Relaxed structures: R-3 SbI3(10-11) on P42/mnm SnO2(110)

2 cells of SbI3(10-11) on 5 of SnO2(110), with [1-210] along [1-11]; the film is strained by +2.0% and −1.8% in the plane and +0.3% along its normal. The learned potential PET-MAD placed the film on the substrate, for up to three pairs of terminations. DFT then relaxed up to 6 Å on each side of the interface, with the rest of the substrate held and the rest of the film rigid, and the same atoms of each slab alone.

The interface (36 I, 120 O, 12 Sb and 60 Sn atoms), relaxed in r2SCAN+rVV10:
228
Lattice="3.2048 6.7203 0 -12.8193 6.7203 0 0 0 51.84" pbc="T T F"
O -0.001 0 6.664
O -9.616 6.721 6.664
O -6.411 6.721 6.664
O -3.206 6.721 6.664
O -0.001 6.721 6.664
O -1.602 2.111 7.838
O -8.013 4.6 7.835
O -4.808 4.6 7.835
O -1.603 4.6 7.835
O 1.602 4.6 7.835
Sn -11.217 6.716 7.83
Sn -8.012 6.716 7.83
Sn -4.808 6.716 7.83
Sn -1.603 6.716 7.83
Sn 1.602 6.716 7.83
O -11.217 8.831 7.838
O -8.012 8.831 7.838
O -4.807 8.831 7.838
O -1.602 8.831 7.838
O -8.013 11.32 7.835
Sn -3.206 3.356 8.1
Sn -0.001 3.356 8.1
Sn -9.616 10.076 8.1
Sn -6.411 10.076 8.1
Sn -3.206 10.076 8.1
O -9.613 6.716 9.277
O -6.408 6.716 9.277
O -3.203 6.716 9.277
O 0.001 6.716 9.277
O -9.613 13.437 9.277
O -3.205 3.359 10.093
O -0.001 3.359 10.093
O -9.615 10.08 10.093
O -6.41 10.08 10.093
O -3.205 10.08 10.093
Sn -9.615 6.718 11.324
Sn -6.41 6.718 11.324
Sn -3.205 6.718 11.324
Sn 0 6.718 11.324
Sn 3.205 6.718 11.324
O -1.602 1.313 11.371
Sn -4.808 3.358 11.413
Sn -1.603 3.358 11.413
Sn 1.602 3.358 11.413
O -8.012 5.403 11.372
O -4.807 5.403 11.372
O -1.603 5.403 11.372
O 1.602 5.403 11.372
O -11.217 8.033 11.371
O -8.012 8.033 11.371
O -4.807 8.033 11.371
O -1.602 8.033 11.371
Sn -8.012 10.078 11.413
Sn -4.808 10.078 11.413
O -8.012 12.123 11.372
O -6.41 3.36 12.67
O -3.205 3.36 12.67
O 0 3.36 12.67
O -9.614 10.08 12.67
O -6.41 10.08 12.67
O 0 0 13.418
O -9.614 6.72 13.418
O -6.41 6.72 13.418
O -3.205 6.72 13.418
O 0 6.72 13.418
O -1.602 2.054 14.724
Sn -6.41 3.36 14.724
Sn -3.205 3.36 14.724
Sn 0 3.36 14.724
O -8.012 4.666 14.724
O -4.807 4.666 14.724
O -1.602 4.666 14.724
O 1.602 4.666 14.724
Sn -11.217 6.72 14.724
Sn -8.012 6.72 14.724
Sn -4.807 6.72 14.724
Sn -1.602 6.72 14.724
Sn 1.602 6.72 14.724
O -11.217 8.774 14.724
O -8.012 8.774 14.724
O -4.807 8.774 14.724
O -1.602 8.774 14.724
Sn -9.614 10.08 14.724
Sn -6.41 10.08 14.724
O -8.012 11.386 14.724
O 0 0 16.03
O -9.614 6.72 16.03
O -6.41 6.72 16.03
O -3.205 6.72 16.03
O 0 6.72 16.03
O -6.41 3.36 16.778
O -3.205 3.36 16.778
O 0 3.36 16.778
O -9.614 10.08 16.778
O -6.41 10.08 16.778
Sn 0 0 18.084
O -1.602 1.306 18.084
Sn -4.807 3.36 18.084
Sn -1.602 3.36 18.084
Sn 1.602 3.36 18.084
O -8.012 5.414 18.084
O -4.807 5.414 18.084
O -1.602 5.414 18.084
O 1.602 5.414 18.084
Sn -9.614 6.72 18.084
Sn -6.41 6.72 18.084
Sn -3.205 6.72 18.084
Sn 0 6.72 18.084
O -11.217 8.026 18.084
O -8.012 8.026 18.084
O -4.807 8.026 18.084
O -1.602 8.026 18.084
Sn -8.012 10.08 18.084
Sn -4.807 10.08 18.084
O -8.012 12.135 18.084
O -6.41 3.36 19.39
O -3.205 3.36 19.39
O 0 3.36 19.39
O -9.614 10.08 19.39
O -6.41 10.08 19.39
O 0 0 20.138
O -9.614 6.72 20.138
O -6.41 6.72 20.138
O -3.205 6.72 20.138
O 0 6.72 20.138
O -1.6 2.041 21.448
Sn -6.39 3.36 21.418
O -4.802 4.672 21.395
Sn -8.023 6.716 21.434
Sn -4.811 6.722 21.417
Sn -1.594 6.711 21.405
O -8.016 8.768 21.409
O -1.602 8.76 21.392
Sn -9.615 10.078 21.447
Sn -6.426 10.075 21.434
O -8.014 11.392 21.416
Sn -0.009 3.347 21.473
Sn -3.211 3.351 21.459
O -8.017 4.655 21.476
O -1.596 4.654 21.452
O 1.587 4.659 21.467
Sn -11.223 6.718 21.466
Sn 1.609 6.712 21.459
O -11.229 8.771 21.457
O -4.805 8.782 21.456
O -6.416 6.724 22.71
O -3.186 6.683 22.69
O -0.021 6.733 22.749
O -9.611 6.747 22.767
O -9.619 13.415 22.796
O -6.31 3.356 23.448
O -3.254 3.311 23.49
O -9.588 10.066 23.475
O -6.486 10.085 23.49
O -0.036 3.316 23.57
O -4.78 8.025 24.529
Sn -4.776 10.092 24.571
O -7.965 5.44 24.686
O -4.818 5.404 24.728
Sn -6.378 6.741 24.741
Sn -3.238 6.689 24.691
O -1.644 5.409 24.814
O 1.53 5.397 24.812
Sn -9.589 6.719 24.828
Sn -0.033 6.72 24.781
O -11.217 7.981 24.849
Sn -11.182 10.044 24.799
O -7.958 12.117 24.831
O -1.629 1.266 24.858
Sn -4.833 3.342 24.944
Sn -1.694 3.327 24.856
O -7.957 8.02 24.886
O -1.681 7.983 24.882
Sn -8.043 10.079 24.922
Sn -9.625 13.381 24.883
O -3.24 3.347 26.126
O -6.219 10.031 26.082
O -9.655 10.055 26.098
O -3.396 10.091 26.082
O -0.006 3.402 26.196
I -5.045 6.958 27.485
I -9.037 6.4 27.683
I -0.633 6.702 27.709
Sb -5.063 10.11 27.747
I -9.644 13.298 27.656
Sb 0.386 4 28.061
I -2.063 3.375 29.226
I -7.453 9.743 29.415
I -3.121 8.865 30.418
I -11.054 8.658 30.545
I -5.732 5.797 31.406
I 2.341 5.609 31.539
Sb -5.671 8.509 31.826
Sb -0.778 1.623 31.864
I -8.372 8.146 33.42
I -0.356 8.115 33.42
I 0.552 1.891 34.4
I -4.256 8.611 34.4
I -2.525 4.812 35.454
I -7.333 11.533 35.454
Sb -2.083 1.873 35.948
Sb -6.89 8.593 35.948
I -6.436 5.607 36.508
I 1.576 5.607 36.508
I -9.473 8.488 37.456
I -1.461 8.488 37.456
Sb -9.017 5.505 38.022
Sb -1.005 5.505 38.022
I -0.568 2.564 38.517
I -5.376 9.285 38.517
I -3.638 5.488 39.57
I -8.445 12.209 39.57
I -7.547 6.137 40.563
I 0.465 6.137 40.563
I -10.584 9.087 41.685
I -2.572 9.087 41.685
Sb -10.172 5.838 42.171
Sb -2.16 5.838 42.171
I -1.7 3.078 42.551
I -6.507 9.798 42.551
I -4.786 5.913 43.617
I -9.593 12.634 43.617
Sb -4.638 2.879 44.189
Sb -9.445 9.6 44.189
I -8.719 6.684 44.713
I -0.707 6.685 44.713
I 1.107 2.911 45.755
I -3.7 9.632 45.755

The strained slab of R-3 SbI3(10-11) alone (36 I and 12 Sb atoms), relaxed in r2SCAN+rVV10:
48
Lattice="3.2048 6.7203 0 -12.8193 6.7203 0 0 0 30.72" pbc="T T F"
I -4.582 4.308 6.605
I -9.391 11.028 6.604
I -7.6 7.229 7.637
I 0.412 7.229 7.637
Sb -6.868 4.325 8.153
Sb 1.143 4.324 8.154
I -11.53 8.014 8.735
I -3.518 8.014 8.735
I -1.792 4.129 9.776
I -6.599 10.85 9.774
Sb -1.34 1.362 10.19
Sb -6.147 8.082 10.19
I -5.723 4.847 10.651
I 2.289 4.846 10.652
I -8.773 7.813 11.792
I -0.761 7.813 11.792
I 0.138 1.728 12.772
I -4.669 8.448 12.772
I -2.939 4.649 13.825
I -7.746 11.369 13.825
Sb -2.496 1.71 14.32
Sb -7.303 8.43 14.32
I -6.849 5.444 14.88
I 1.163 5.444 14.88
I -9.887 8.325 15.827
I -1.875 8.325 15.827
Sb -9.43 5.341 16.393
Sb -1.418 5.341 16.393
I -0.982 2.401 16.889
I -5.789 9.121 16.889
I -4.051 5.325 17.942
I -8.858 12.045 17.942
I -7.96 5.973 18.935
I 0.051 5.973 18.935
I -10.998 8.923 20.057
I -2.986 8.923 20.057
Sb -10.586 5.675 20.542
Sb -2.574 5.675 20.542
I -2.113 2.914 20.923
I -6.921 9.634 20.923
I -5.199 5.75 21.989
I -10.007 12.47 21.989
Sb -5.052 2.716 22.56
Sb -9.859 9.436 22.56
I -9.133 6.521 23.084
I -1.121 6.521 23.084
I 0.693 2.748 24.126
I -4.114 9.468 24.126

The interface (36 I, 120 O, 12 Sb and 60 Sn atoms), relaxed in r2SCAN+rVV10:
228
Lattice="3.2048 6.7203 0 -12.8193 6.7203 0 0 0 53.76" pbc="T T F"
O -0.001 0 6.843
O -9.616 6.721 6.843
O -6.411 6.721 6.843
O -3.206 6.721 6.843
O -0.001 6.721 6.843
O -1.602 2.111 8.016
O -8.013 4.6 8.013
O -4.808 4.6 8.013
O -1.603 4.6 8.013
O 1.602 4.6 8.013
Sn -11.217 6.716 8.008
Sn -8.012 6.716 8.008
Sn -4.808 6.716 8.008
Sn -1.603 6.716 8.008
Sn 1.602 6.716 8.008
O -11.217 8.831 8.016
O -8.012 8.831 8.016
O -4.807 8.831 8.016
O -1.602 8.831 8.016
O -8.013 11.32 8.013
Sn -3.206 3.356 8.278
Sn -0.001 3.356 8.278
Sn -9.616 10.076 8.278
Sn -6.411 10.076 8.278
Sn -3.206 10.076 8.278
O -9.613 6.716 9.456
O -6.408 6.716 9.456
O -3.203 6.716 9.456
O 0.001 6.716 9.456
O -9.613 13.437 9.456
O -3.205 3.359 10.271
O -0.001 3.359 10.271
O -9.615 10.08 10.271
O -6.41 10.08 10.271
O -3.205 10.08 10.271
O -1.602 1.313 11.549
Sn -9.615 6.718 11.502
Sn -6.41 6.718 11.502
Sn -3.205 6.718 11.502
Sn 0 6.718 11.502
Sn 3.205 6.718 11.502
O -11.217 8.033 11.549
O -8.012 8.033 11.549
O -4.807 8.033 11.549
O -1.602 8.033 11.549
Sn -4.808 3.358 11.591
Sn -1.603 3.358 11.591
Sn 1.602 3.358 11.591
O -8.012 5.403 11.55
O -4.807 5.403 11.55
O -1.603 5.403 11.55
O 1.602 5.403 11.55
Sn -8.012 10.078 11.591
Sn -4.808 10.078 11.591
O -8.012 12.123 11.55
O -6.41 3.36 12.848
O -3.205 3.36 12.848
O 0 3.36 12.848
O -9.614 10.08 12.848
O -6.41 10.08 12.848
O 0 0 13.596
O -9.614 6.72 13.596
O -6.41 6.72 13.596
O -3.205 6.72 13.596
O 0 6.72 13.596
O -1.602 2.054 14.902
Sn -6.41 3.36 14.902
Sn -3.205 3.36 14.902
Sn 0 3.36 14.902
O -8.012 4.666 14.902
O -4.807 4.666 14.902
O -1.602 4.666 14.902
O 1.602 4.666 14.902
Sn -11.217 6.72 14.902
Sn -8.012 6.72 14.902
Sn -4.807 6.72 14.902
Sn -1.602 6.72 14.902
Sn 1.602 6.72 14.902
O -11.217 8.774 14.902
O -8.012 8.774 14.902
O -4.807 8.774 14.902
O -1.602 8.774 14.902
Sn -9.614 10.08 14.902
Sn -6.41 10.08 14.902
O -8.012 11.386 14.902
O 0 0 16.208
O -9.614 6.72 16.208
O -6.41 6.72 16.208
O -3.205 6.72 16.208
O 0 6.72 16.208
O -6.41 3.36 16.956
O -3.205 3.36 16.956
O 0 3.36 16.956
O -9.614 10.08 16.956
O -6.41 10.08 16.956
Sn 0 0 18.262
O -1.602 1.306 18.262
Sn -4.807 3.36 18.262
Sn -1.602 3.36 18.262
Sn 1.602 3.36 18.262
O -8.012 5.414 18.262
O -4.807 5.414 18.262
O -1.602 5.414 18.262
O 1.602 5.414 18.262
Sn -9.614 6.72 18.262
Sn -6.41 6.72 18.262
Sn -3.205 6.72 18.262
Sn 0 6.72 18.262
O -11.217 8.026 18.262
O -8.012 8.026 18.262
O -4.807 8.026 18.262
O -1.602 8.026 18.262
Sn -8.012 10.08 18.262
Sn -4.807 10.08 18.262
O -8.012 12.135 18.262
O -6.41 3.36 19.568
O -3.205 3.36 19.568
O 0 3.36 19.568
O -9.614 10.08 19.568
O -6.41 10.08 19.568
O 0 0 20.316
O -9.614 6.72 20.316
O -6.41 6.72 20.316
O -3.205 6.72 20.316
O 0 6.72 20.316
Sn -1.605 6.722 21.548
O -1.606 2.042 21.617
O -8.011 4.678 21.617
O -4.807 4.681 21.613
O -1.604 4.675 21.612
O 1.6 4.677 21.617
Sn -11.223 6.721 21.575
Sn -8.004 6.723 21.583
Sn -4.816 6.723 21.589
Sn 1.609 6.72 21.589
O -11.22 8.767 21.616
O -8.01 8.765 21.615
O -4.806 8.767 21.622
O -1.604 8.77 21.616
O -8.014 11.396 21.612
Sn -6.408 3.365 21.664
Sn -3.206 3.363 21.663
Sn -0.003 3.359 21.661
Sn -9.615 10.081 21.66
Sn -6.41 10.084 21.663
O -12.811 6.722 22.919
O -9.617 6.72 22.873
O -6.408 6.72 22.933
O -3.192 6.719 22.878
O -0.024 6.725 22.868
O -6.4 3.372 23.708
O -3.214 3.379 23.707
O -0.013 3.356 23.704
O -9.614 10.078 23.699
O -6.411 10.091 23.705
Sn -9.617 6.725 24.844
Sn -3.2 6.725 24.85
Sn -0.014 6.73 24.839
Sn 3.199 6.718 24.936
O -1.633 1.264 25.022
O 1.56 5.456 25.009
Sn -6.402 6.741 24.958
Sn -1.612 3.357 25.141
Sn 1.598 3.356 25.118
O -8.027 5.48 25.116
O -4.782 5.478 25.119
O -1.604 5.477 25.143
O -11.206 7.973 25.124
O -8.038 7.989 25.077
O -4.772 7.992 25.08
O -1.607 7.976 25.14
Sn -8.015 10.088 25.148
Sn -4.807 10.095 25.127
O -7.994 12.188 25.101
Sn -4.804 3.375 25.155
O -0.001 3.347 26.324
O -6.415 3.377 26.329
O -3.202 3.359 26.341
O -9.629 10.107 26.32
O -6.402 10.068 26.328
I 2.455 6.456 27.833
I -6.589 6.894 27.983
I 0.723 3.261 29.401
I -4.301 10.136 29.428
Sb -4.292 7.264 29.703
Sb -11.838 7.131 29.97
I -3.421 4.156 30.191
I -8.072 10.756 30.451
I 1.917 7.071 31.594
I -6.162 7.109 31.744
Sb -5.732 3.84 31.941
Sb -10.566 10.555 31.987
I -2.14 7.72 32.168
I -10.138 7.769 32.604
I -0.441 4 33.527
I -5.221 10.692 33.555
I -4.32 4.55 34.538
I -9.127 11.27 34.538
I -7.397 7.471 35.591
I 0.615 7.471 35.591
Sb -6.954 4.532 36.085
Sb 1.058 4.532 36.085
I -11.307 8.266 36.646
I -3.295 8.266 36.646
I -1.526 4.427 37.593
I -6.333 11.147 37.593
Sb -1.069 1.443 38.159
Sb -5.876 8.163 38.159
I -5.44 5.223 38.654
I -10.247 11.943 38.654
I -8.509 8.147 39.708
I -0.497 8.147 39.708
I 0.401 2.075 40.701
I -4.406 8.795 40.701
I -2.703 5.018 41.668
I -7.51 11.738 41.668
Sb -2.294 2.27 42.225
Sb -7.101 8.99 42.225
I -6.59 5.772 42.909
I 1.422 5.772 42.909
I -9.607 8.75 43.77
I -1.595 8.75 43.77
Sb -8.883 5.766 44.503
Sb -0.871 5.766 44.503
I -0.717 2.795 44.834
I -5.525 9.515 44.834
I -7.676 6.345 46.906
I 0.336 6.345 46.906

The strained slab of R-3 SbI3(10-11) alone (36 I and 12 Sb atoms), relaxed in r2SCAN+rVV10:
48
Lattice="3.2048 6.7203 0 -12.8193 6.7203 0 0 0 33.6" pbc="T T F"
I -5.135 6.409 7.024
I 2.873 6.406 7.025
I 0.678 3.218 9.094
I -4.127 9.941 9.091
Sb -11.959 6.98 9.435
Sb -3.945 6.983 9.436
I -3.254 3.992 10.161
I -8.061 10.711 10.161
I -6.259 6.958 11.007
I 1.751 6.957 11.005
Sb -5.767 3.757 11.72
Sb -10.573 10.476 11.719
I -10.168 7.716 12.258
I -2.158 7.718 12.262
I -0.442 3.939 13.228
I -5.251 10.661 13.229
I -4.346 4.596 14.222
I -9.154 11.316 14.222
I -7.423 7.517 15.276
I 0.589 7.517 15.276
Sb -6.981 4.578 15.77
Sb 1.031 4.578 15.77
I -11.334 8.312 16.331
I -3.322 8.312 16.331
I -1.552 4.473 17.278
I -6.359 11.193 17.278
Sb -1.095 1.489 17.844
Sb -5.902 8.209 17.844
I -5.466 5.269 18.339
I -10.274 11.989 18.339
I -8.535 8.193 19.392
I -0.523 8.193 19.392
I 0.374 2.121 20.385
I -4.433 8.841 20.385
I -2.73 5.064 21.353
I -7.537 11.784 21.353
Sb -2.32 2.316 21.91
Sb -7.127 9.037 21.91
I -6.617 5.818 22.593
I 1.395 5.818 22.593
I -9.633 8.796 23.455
I -1.621 8.796 23.455
Sb -8.91 5.812 24.188
Sb -0.898 5.812 24.188
I -0.744 2.841 24.518
I -5.551 9.561 24.518
I -7.702 6.391 26.59
I 0.31 6.391 26.59
